Relaxed structures from a DFT study of interstitial B at the coincidence interface of RuAl(110) with Si-terminated 3C-SiC(111)

They can include metastable forms and reference structures, such as a clean host or a free molecule. Learned potentials proposed many of the starting structures, and made any amorphous part.

A periodic cell (Al78BC80Ru78Si80), relaxed in r2SCAN with the first 66 atoms held:
317
Lattice="-8.9482 8.4365 0 -5.9655 -12.6547 0 -0.5415 -0.1772 22.9711" pbc="T T T"
Si -8.289 -10.577 20.204
Si -5.266 -9.76 20.234
Si -10.53 -8.459 20.198
Si -4.512 -6.818 20.2
Si -12.781 -6.377 20.186
Si -9.772 -5.571 20.23
Si -6.78 -4.674 20.187
Si -14.988 -4.277 20.176
Si -3.815 -3.89 20.176
Si -11.979 -3.455 20.225
Si -9.026 -2.583 20.207
Si -6.049 -1.75 20.206
Si -3.044 -0.958 20.249
Si -11.249 -0.465 20.199
Si -8.294 0.38 20.213
Si -5.274 1.254 20.211
Si -10.504 2.497 20.154
Si -7.533 3.328 20.23
Si -9.776 5.386 20.202
Si -7.515 -7.658 20.253
C -7.003 -9.369 20.807
C -9.242 -7.257 20.842
C -3.278 -5.556 20.793
C -11.516 -5.171 20.834
C -8.513 -4.281 20.769
C -5.529 -3.414 20.829
C -2.553 -2.675 20.818
C -10.742 -2.168 20.755
C -12.961 -0.067 20.777
C -10.011 0.809 20.804
C -7.011 1.589 20.839
C -9.258 3.713 20.79
C -6.299 4.602 20.774
C -8.579 6.693 20.828
C -6.235 -6.356 20.936
C -13.73 -3.068 20.883
C -7.768 -1.312 20.882
C -4.812 -0.457 20.858
C -1.851 0.372 20.894
C -4.04 2.533 20.858
Ru -6.372 -0.106 22.499
Ru -6.388 -4.475 22.636
Ru -15.377 -4.432 22.608
Ru -3.488 -0.151 22.619
Ru -9.481 -8.559 22.699
Ru -6.478 -8.618 22.744
Ru -3.326 -4.41 22.695
Ru -9.369 -4.341 22.678
Ru -9.439 -0.077 22.74
Al -11.008 1.851 22.734
Al -10.937 -6.439 22.801
Ru -12.351 -4.352 22.76
Al -4.968 -2.362 22.795
Al -2.024 -2.256 22.817
Al -10.909 -2.214 22.808
Al -7.884 -2.237 22.832
Al -7.847 1.945 22.787
Ru -6.439 4.141 22.818
Al -7.944 6.161 22.79
Al -7.885 -10.7 22.891
Al -7.975 -6.51 22.857
Al -4.991 -6.472 22.894
Al -13.923 -2.303 22.874
Ru -12.575 -0.149 22.872
Al -4.851 2.02 22.853
Ru -9.382 3.953 22.886
Al -7.379 -4.203 1.829
Al -4.399 -4.221 1.833
Ru -5.888 -2.106 1.837
Al -4.435 0 1.845
Ru -8.91 2.156 1.822
Ru -8.895 6.299 1.833
Ru -5.915 -10.568 1.904
Al -10.332 -8.432 1.903
Al -7.422 -8.428 1.861
Ru -11.869 -6.325 1.893
Ru -8.906 -6.292 1.888
Ru -5.926 -6.322 1.927
Al -13.372 -4.221 1.89
Al -10.408 -4.189 1.905
Ru -11.879 -2.077 1.885
Ru -8.875 -2.104 1.856
Ru -2.944 -2.084 1.862
Al -10.339 0 1.903
Al -7.384 0.01 1.861
Al -1.413 -0.018 1.882
Ru -11.877 2.082 1.901
Ru -5.886 2.104 1.852
Ru -2.907 2.078 1.902
Al -10.466 4.23 1.949
Al -4.489 -8.442 1.983
Al -7.361 4.222 1.983
Al -7.403 -10.582 4.016
Ru -8.884 -8.463 3.981
Ru -5.944 -8.462 4.019
Al -4.428 -6.354 4.038
Al -10.391 -6.348 4.003
Al -7.413 -6.34 4.008
Ru -14.873 -4.253 3.979
Ru -11.897 -4.241 3.979
Ru -8.892 -4.23 3.966
Ru -5.905 -4.228 3.958
Ru -2.968 -4.238 4.002
Al -13.385 -2.127 4.016
Al -10.394 -2.12 3.985
Al -7.4 -2.121 3.983
Al -4.42 -2.123 4.006
Al -1.458 -2.134 3.995
Ru -11.881 -0.009 4.013
Ru -8.897 -0.005 3.977
Ru -5.917 -0.02 3.961
Ru -2.943 -0.029 3.98
Al -10.395 2.096 4.01
Al -7.429 2.095 3.971
Al -4.425 2.085 4.003
Ru -8.923 4.199 3.991
Ru -5.902 4.192 3.992
Al -7.427 6.298 3.988
Al -10.407 -4.256 6.036
Ru -5.944 -10.586 6.132
Al -10.388 -8.483 6.068
Al -7.424 -8.486 6.104
Al -4.439 -8.472 6.114
Ru -11.913 -6.369 6.086
Ru -8.891 -6.369 6.094
Ru -5.934 -6.375 6.145
Al -13.403 -4.255 6.069
Al -7.404 -4.25 6.052
Al -4.443 -4.265 6.115
Ru -5.916 -2.156 6.108
Ru -11.903 -2.137 6.107
Ru -8.917 -2.143 6.081
Al -4.434 -0.051 6.079
Al -1.472 -0.054 6.087
Al -10.41 -0.031 6.107
Al -7.421 -0.043 6.076
Ru -2.937 2.047 6.109
Ru -8.923 2.075 6.126
Ru -5.95 2.062 6.081
Al -10.413 4.173 6.104
Al -7.44 4.174 6.056
Ru -8.931 6.281 6.122
Ru -2.939 -2.163 6.16
Ru -11.895 2.081 6.156
Al -10.388 -6.402 8.137
Ru -11.901 -4.277 8.129
Ru -8.932 -4.28 8.114
Al -4.474 2.037 8.116
Ru -5.962 4.164 8.129
Ru -8.915 -8.514 8.174
Ru -5.952 -8.455 8.238
Ru -14.911 -4.306 8.18
Ru -5.964 -4.323 8.21
Al -13.437 -2.16 8.195
Al -10.437 -2.15 8.173
Al -7.433 -2.177 8.159
Ru -8.919 -0.055 8.195
Ru -5.924 -0.086 8.168
Ru -2.973 -0.101 8.243
Al -7.43 2.039 8.223
Ru -8.91 4.17 8.209
Al -7.442 6.273 8.231
Al -7.426 -10.623 8.261
Al -7.462 -6.401 8.283
Al -4.448 -6.382 8.297
Ru -2.938 -4.28 8.265
Al -4.442 -2.211 8.266
Al -1.462 -2.183 8.332
Ru -11.926 -0.031 8.265
Al -10.39 2.049 8.303
Al -10.461 -8.53 10.104
Al -13.363 -4.294 10.137
Al -10.387 -4.269 10.127
Al -7.467 -8.597 10.205
Al -7.577 -4.286 10.172
Al -4.496 -4.304 10.165
Al -7.382 -0.1 10.212
Al -10.413 -0.025 10.227
Al -1.481 -0.048 10.231
Al -10.31 4.125 10.212
Al -7.4 4.162 10.173
Al -4.513 -8.523 10.252
Ru -11.879 -6.393 10.311
Ru -8.995 -2.167 10.32
Ru -6.022 -2.221 10.32
Al -4.505 -0.208 10.279
Ru -5.809 1.986 10.306
Ru -3.043 2.013 10.345
Ru -5.906 -10.669 10.405
Ru -9.077 -6.409 10.4
Ru -11.937 -2.271 10.36
Ru -8.813 2.006 10.545
Ru -11.95 2.028 10.635
Ru -8.882 6.296 10.575
Ru -6.089 -6.327 10.797
Ru -2.931 -2.314 10.821
B -10.506 -1.953 11.735
Si -12.732 -6.334 12.537
Si -10.367 2.461 12.541
Si -8.283 -10.507 12.589
Si -5.371 -9.752 12.59
Si -7.584 -7.541 12.644
Si -4.502 -6.787 12.583
Si -9.73 -5.47 12.581
Si -14.996 -4.095 12.594
Si -12.072 -3.309 12.598
Si -8.775 -2.52 12.634
Si -6.012 -1.613 12.6
Si -5.334 1.359 12.612
Si -7.581 3.291 12.625
Si -9.76 5.479 12.632
Si -10.547 -8.415 12.672
Si -6.732 -4.605 12.659
Si -3.825 -3.741 12.651
Si -3.088 -0.747 12.684
Si -11.324 -0.302 12.717
Si -8.303 0.541 12.664
C -3.259 -5.475 13.131
C -6.264 -6.325 13.205
C -11.489 -5.009 13.209
C -2.547 -2.487 13.2
C -8.51 6.8 13.158
C -7.066 -9.238 13.286
C -9.296 -7.153 13.314
C -8.472 -4.223 13.298
C -5.521 -3.339 13.305
C -10.712 -2.094 13.318
C -7.721 -1.18 13.324
C -4.801 -0.347 13.296
C -13.057 -0.032 13.294
C -1.809 0.461 13.289
C -4.052 2.565 13.317
C -9.286 3.81 13.304
C -6.33 4.629 13.253
C -13.742 -2.935 13.355
C -10.024 0.828 13.385
C -7.033 1.696 13.399
Si -3.284 -5.512 15.106
Si -11.504 -5.056 15.126
Si -8.524 6.747 15.121
Si -7.051 -9.271 15.172
Si -9.278 -7.175 15.195
Si -6.272 -6.348 15.154
Si -8.501 -4.223 15.179
Si -5.537 -3.369 15.178
Si -13.741 -2.957 15.199
Si -2.574 -2.523 15.151
Si -10.722 -2.113 15.191
Si -7.753 -1.237 15.197
Si -4.801 -0.388 15.179
Si -13.014 -0.031 15.181
Si -1.813 0.433 15.174
Si -10.012 0.827 15.23
Si -7.027 1.693 15.23
Si -4.047 2.542 15.196
Si -9.281 3.789 15.169
Si -6.303 4.629 15.152
C -5.022 -5.086 15.739
C -11.026 4.209 15.748
C -6.533 -10.967 15.802
C -8.765 -8.858 15.831
C -5.788 -8.031 15.799
C -11.021 -6.75 15.775
C -8.003 -5.924 15.788
C -13.246 -4.663 15.774
C -10.244 -3.816 15.792
C -7.261 -2.955 15.804
C -4.291 -2.101 15.783
C -12.471 -1.711 15.8
C -1.314 -1.28 15.761
C -9.492 -0.861 15.826
C -6.515 0.004 15.85
C -3.539 0.842 15.818
C -11.766 1.246 15.78
C -8.775 2.105 15.825
C -5.781 2.958 15.823
C -8.035 5.056 15.771
Si -6.536 -10.982 17.687
Si -8.769 -8.87 17.713
Si -5.783 -8.05 17.702
Si -11.021 -6.772 17.674
Si -8.013 -5.941 17.692
Si -5.032 -5.102 17.655
Si -13.249 -4.675 17.67
Si -10.258 -3.83 17.697
Si -7.271 -2.975 17.689
Si -4.297 -2.132 17.684
Si -12.482 -1.721 17.693
Si -1.32 -1.304 17.678
Si -9.508 -0.872 17.7
Si -6.526 -0.011 17.719
Si -3.547 0.825 17.704
Si -11.76 1.229 17.674
Si -8.768 2.081 17.697
Si -5.782 2.945 17.697
Si -11.023 4.187 17.658
Si -8.034 5.026 17.674
C -8.266 -10.577 18.325
C -5.27 -9.755 18.315
C -10.505 -8.452 18.304
C -7.502 -7.618 18.343
C -4.542 -6.784 18.304
C -12.765 -6.362 18.295
C -9.758 -5.53 18.313
C -6.759 -4.681 18.291
C -14.996 -4.251 18.291
C -3.805 -3.833 18.276
C -12.003 -3.427 18.31
C -8.996 -2.567 18.314
C -6.024 -1.715 18.323
C -3.053 -0.882 18.335
C -11.241 -0.455 18.293
C -8.265 0.386 18.324
C -5.272 1.252 18.33
C -10.514 2.491 18.274
C -7.519 3.332 18.316
C -9.77 5.437 18.288

A periodic cell (Al78BC80Ru78Si80), relaxed in r2SCAN with the first 66 atoms held:
317
Lattice="-8.9482 8.4365 0 -5.9655 -12.6547 0 -0.5415 -0.1772 22.9711" pbc="T T T"
Si -8.289 -10.577 20.204
Si -5.266 -9.76 20.234
Si -10.53 -8.459 20.198
Si -4.512 -6.818 20.2
Si -12.781 -6.377 20.186
Si -9.772 -5.571 20.23
Si -6.78 -4.674 20.187
Si -14.988 -4.277 20.176
Si -3.815 -3.89 20.176
Si -11.979 -3.455 20.225
Si -9.026 -2.583 20.207
Si -6.049 -1.75 20.206
Si -3.044 -0.958 20.249
Si -11.249 -0.465 20.199
Si -8.294 0.38 20.213
Si -5.274 1.254 20.211
Si -10.504 2.497 20.154
Si -7.533 3.328 20.23
Si -9.776 5.386 20.202
Si -7.515 -7.658 20.253
C -7.003 -9.369 20.807
C -9.242 -7.257 20.842
C -3.278 -5.556 20.793
C -11.516 -5.171 20.834
C -8.513 -4.281 20.769
C -5.529 -3.414 20.829
C -2.553 -2.675 20.818
C -10.742 -2.168 20.755
C -12.961 -0.067 20.777
C -10.011 0.809 20.804
C -7.011 1.589 20.839
C -9.258 3.713 20.79
C -6.299 4.602 20.774
C -8.579 6.693 20.828
C -6.235 -6.356 20.936
C -13.73 -3.068 20.883
C -7.768 -1.312 20.882
C -4.812 -0.457 20.858
C -1.851 0.372 20.894
C -4.04 2.533 20.858
Ru -6.372 -0.106 22.499
Ru -6.388 -4.475 22.636
Ru -15.377 -4.432 22.608
Ru -3.488 -0.151 22.619
Ru -9.481 -8.559 22.699
Ru -6.478 -8.618 22.744
Ru -3.326 -4.41 22.695
Ru -9.369 -4.341 22.678
Ru -9.439 -0.077 22.74
Al -11.008 1.851 22.734
Al -10.937 -6.439 22.801
Ru -12.351 -4.352 22.76
Al -4.968 -2.362 22.795
Al -2.024 -2.256 22.817
Al -10.909 -2.214 22.808
Al -7.884 -2.237 22.832
Al -7.847 1.945 22.787
Ru -6.439 4.141 22.818
Al -7.944 6.161 22.79
Al -7.885 -10.7 22.891
Al -7.975 -6.51 22.857
Al -4.991 -6.472 22.894
Al -13.923 -2.303 22.874
Ru -12.575 -0.149 22.872
Al -4.851 2.02 22.853
Ru -9.382 3.953 22.886
Al -7.368 -4.189 1.827
Al -4.386 -4.209 1.833
Ru -5.878 -2.091 1.834
Al -4.419 0.014 1.846
Ru -8.897 2.175 1.818
Ru -8.88 6.314 1.833
Ru -5.901 -10.552 1.906
Al -10.318 -8.417 1.905
Al -7.411 -8.414 1.861
Ru -11.856 -6.31 1.893
Ru -8.895 -6.277 1.888
Ru -5.916 -6.308 1.927
Al -13.354 -4.208 1.894
Al -10.398 -4.175 1.907
Ru -11.868 -2.064 1.887
Ru -8.866 -2.091 1.857
Ru -2.93 -2.07 1.86
Al -10.328 0.015 1.904
Al -7.372 0.023 1.857
Al -1.392 -0.005 1.881
Ru -11.865 2.099 1.9
Ru -5.874 2.122 1.85
Ru -2.891 2.092 1.903
Al -4.475 -8.426 1.983
Al -10.45 4.248 1.951
Al -7.346 4.24 1.986
Al -7.362 -10.554 4.027
Ru -8.857 -8.435 3.985
Ru -5.919 -8.434 4.019
Al -10.365 -6.316 4.004
Al -7.394 -6.31 4.008
Al -4.407 -6.322 4.03
Ru -14.836 -4.225 3.985
Ru -11.871 -4.21 3.99
Ru -8.87 -4.196 3.965
Ru -5.885 -4.198 3.955
Ru -2.939 -4.208 4
Al -13.353 -2.097 4.027
Al -10.374 -2.088 3.996
Al -7.382 -2.091 3.982
Al -4.393 -2.093 3.996
Al -1.42 -2.106 3.994
Ru -11.859 0.02 4.011
Ru -8.871 0.024 3.973
Ru -5.892 0.007 3.952
Ru -2.902 -0.001 3.976
Al -10.367 2.125 4.002
Al -7.402 2.124 3.967
Al -4.397 2.111 3.997
Ru -8.893 4.228 3.998
Ru -5.873 4.223 3.995
Al -7.394 6.326 3.993
Al -10.367 -4.21 6.047
Al -7.381 -4.204 6.049
Al -10.353 -8.446 6.073
Al -7.374 -8.449 6.109
Al -4.407 -8.425 6.11
Ru -11.866 -6.329 6.098
Ru -8.858 -6.325 6.098
Ru -5.904 -6.327 6.139
Al -13.355 -4.218 6.093
Al -4.408 -4.217 6.105
Ru -11.863 -2.091 6.139
Ru -8.89 -2.093 6.096
Ru -5.884 -2.114 6.09
Ru -2.892 -2.119 6.14
Al -10.375 0.018 6.095
Al -7.384 0.004 6.068
Al -4.391 -0.011 6.054
Al -1.4 -0.013 6.092
Ru -11.863 2.133 6.137
Ru -8.886 2.126 6.115
Ru -5.906 2.103 6.069
Ru -2.887 2.083 6.098
Al -10.372 4.22 6.108
Al -7.387 4.215 6.073
Ru -8.874 6.315 6.135
Ru -5.876 -10.55 6.157
Al -10.344 -6.354 8.15
Ru -8.89 -4.232 8.125
Al -7.399 -2.116 8.144
Ru -5.855 -0.027 8.142
Al -4.4 2.08 8.093
Al -7.36 -10.574 8.23
Ru -8.861 -8.462 8.165
Ru -5.886 -8.405 8.246
Ru -14.83 -4.263 8.222
Ru -5.928 -4.263 8.191
Ru -11.832 -4.225 8.165
Al -4.394 -2.156 8.222
Al -10.389 -2.07 8.22
Ru -2.9 -0.067 8.208
Ru -8.88 0.047 8.19
Ru -11.876 0.065 8.239
Al -7.368 2.099 8.196
Ru -8.855 4.223 8.234
Ru -5.895 4.195 8.166
Al -7.409 -6.352 8.28
Al -4.415 -6.314 8.278
Ru -2.896 -4.207 8.259
Al -13.321 -2.099 8.284
Al -1.392 -2.13 8.315
Al -10.374 2.129 8.268
Al -7.367 6.333 8.265
Al -10.373 -8.508 10.13
Al -4.487 -4.24 10.148
Al -7.308 -0.078 10.138
Al -7.419 -8.529 10.198
Al -13.239 -4.162 10.182
Al -7.521 -4.215 10.173
Al -10.313 -4.121 10.188
Al -4.395 -0.156 10.226
Al -1.441 -0.004 10.23
Al -10.388 0.05 10.212
Al -10.267 4.2 10.211
Al -7.332 4.287 10.176
Al -4.43 -8.467 10.28
Ru -5.95 -2.151 10.274
Ru -8.872 -2.07 10.283
Ru -5.791 2.003 10.337
Ru -2.933 2.047 10.291
Ru -5.878 -10.59 10.382
Ru -11.773 -6.346 10.357
Ru -9.03 -6.341 10.378
Ru -11.812 -2.081 10.454
Ru -8.739 2.103 10.536
Ru -11.924 2.176 10.617
Ru -8.803 6.45 10.73
Ru -6.045 -6.291 10.794
Ru -2.883 -2.318 10.856
B -7.136 1.658 11.789
Si -12.74 -6.345 12.545
Si -10.443 2.419 12.533
Si -8.3 -10.513 12.571
Si -5.374 -9.764 12.588
Si -7.606 -7.557 12.641
Si -4.512 -6.817 12.597
Si -9.753 -5.503 12.583
Si -15.009 -4.148 12.609
Si -12.005 -3.287 12.621
Si -9.046 -2.54 12.608
Si -6.07 -1.644 12.572
Si -11.352 -0.59 12.618
Si -5.197 1.34 12.593
Si -10.572 -8.442 12.669
Si -6.788 -4.615 12.668
Si -3.865 -3.765 12.65
Si -3.11 -0.758 12.682
Si -8.453 0.339 12.691
Si -7.695 3.432 12.688
Si -9.836 5.472 12.65
C -3.296 -5.493 13.149
C -6.291 -6.338 13.199
C -11.514 -5.047 13.21
C -2.603 -2.499 13.221
C -8.537 6.75 13.163
C -7.08 -9.256 13.28
C -9.323 -7.186 13.317
C -8.526 -4.233 13.284
C -5.562 -3.353 13.297
C -13.75 -2.97 13.326
C -7.787 -1.271 13.312
C -4.839 -0.368 13.286
C -13.054 -0.064 13.274
C -1.827 0.445 13.286
C -10.12 0.754 13.321
C -7.08 1.666 13.349
C -9.381 3.79 13.328
C -6.357 4.608 13.279
C -10.733 -2.159 13.404
C -4.052 2.563 13.355
Si -3.313 -5.528 15.114
Si -11.524 -5.08 15.129
Si -8.546 6.723 15.128
Si -7.067 -9.287 15.166
Si -9.296 -7.196 15.194
Si -6.294 -6.362 15.15
Si -8.538 -4.241 15.168
Si -5.566 -3.384 15.172
Si -13.764 -2.976 15.184
Si -2.604 -2.535 15.162
Si -10.766 -2.149 15.229
Si -7.799 -1.282 15.192
Si -4.825 -0.406 15.175
Si -13.032 -0.051 15.159
Si -1.831 0.42 15.171
Si -10.06 0.783 15.192
Si -7.061 1.664 15.213
Si -4.062 2.525 15.214
Si -9.327 3.772 15.192
Si -6.326 4.611 15.173
C -5.046 -5.098 15.741
C -6.553 -10.983 15.798
C -8.782 -8.875 15.837
C -5.805 -8.045 15.793
C -11.041 -6.775 15.781
C -8.025 -5.94 15.784
C -13.269 -4.685 15.767
C -10.27 -3.851 15.821
C -7.289 -2.98 15.804
C -4.32 -2.114 15.783
C -12.514 -1.727 15.818
C -1.335 -1.296 15.76
C -9.522 -0.881 15.836
C -6.55 -0.019 15.82
C -3.561 0.821 15.819
C -11.79 1.228 15.773
C -8.807 2.072 15.789
C -5.814 2.926 15.808
C -11.059 4.198 15.764
C -8.063 5.031 15.776
Si -6.548 -10.991 17.685
Si -8.779 -8.88 17.715
Si -5.795 -8.06 17.697
Si -11.033 -6.786 17.679
Si -8.026 -5.952 17.69
Si -5.048 -5.111 17.655
Si -13.263 -4.685 17.668
Si -10.272 -3.849 17.706
Si -7.289 -2.989 17.689
Si -4.314 -2.14 17.685
Si -12.506 -1.731 17.698
Si -1.332 -1.313 17.679
Si -9.524 -0.882 17.702
Si -6.546 -0.023 17.709
Si -3.559 0.812 17.705
Si -11.774 1.216 17.669
Si -8.786 2.063 17.683
Si -5.802 2.927 17.694
Si -11.041 4.178 17.667
Si -8.05 5.015 17.681
C -8.278 -10.588 18.324
C -5.288 -9.762 18.321
C -10.52 -8.468 18.299
C -7.512 -7.627 18.342
C -4.552 -6.792 18.301
C -12.778 -6.373 18.294
C -9.769 -5.546 18.321
C -6.772 -4.691 18.291
C -15.007 -4.259 18.29
C -3.821 -3.84 18.278
C -12.017 -3.438 18.313
C -9.01 -2.577 18.316
C -6.04 -1.722 18.317
C -3.065 -0.892 18.334
C -11.256 -0.465 18.294
C -8.278 0.377 18.321
C -5.287 1.238 18.324
C -10.526 2.481 18.268
C -7.536 3.317 18.309
C -9.784 5.429 18.29
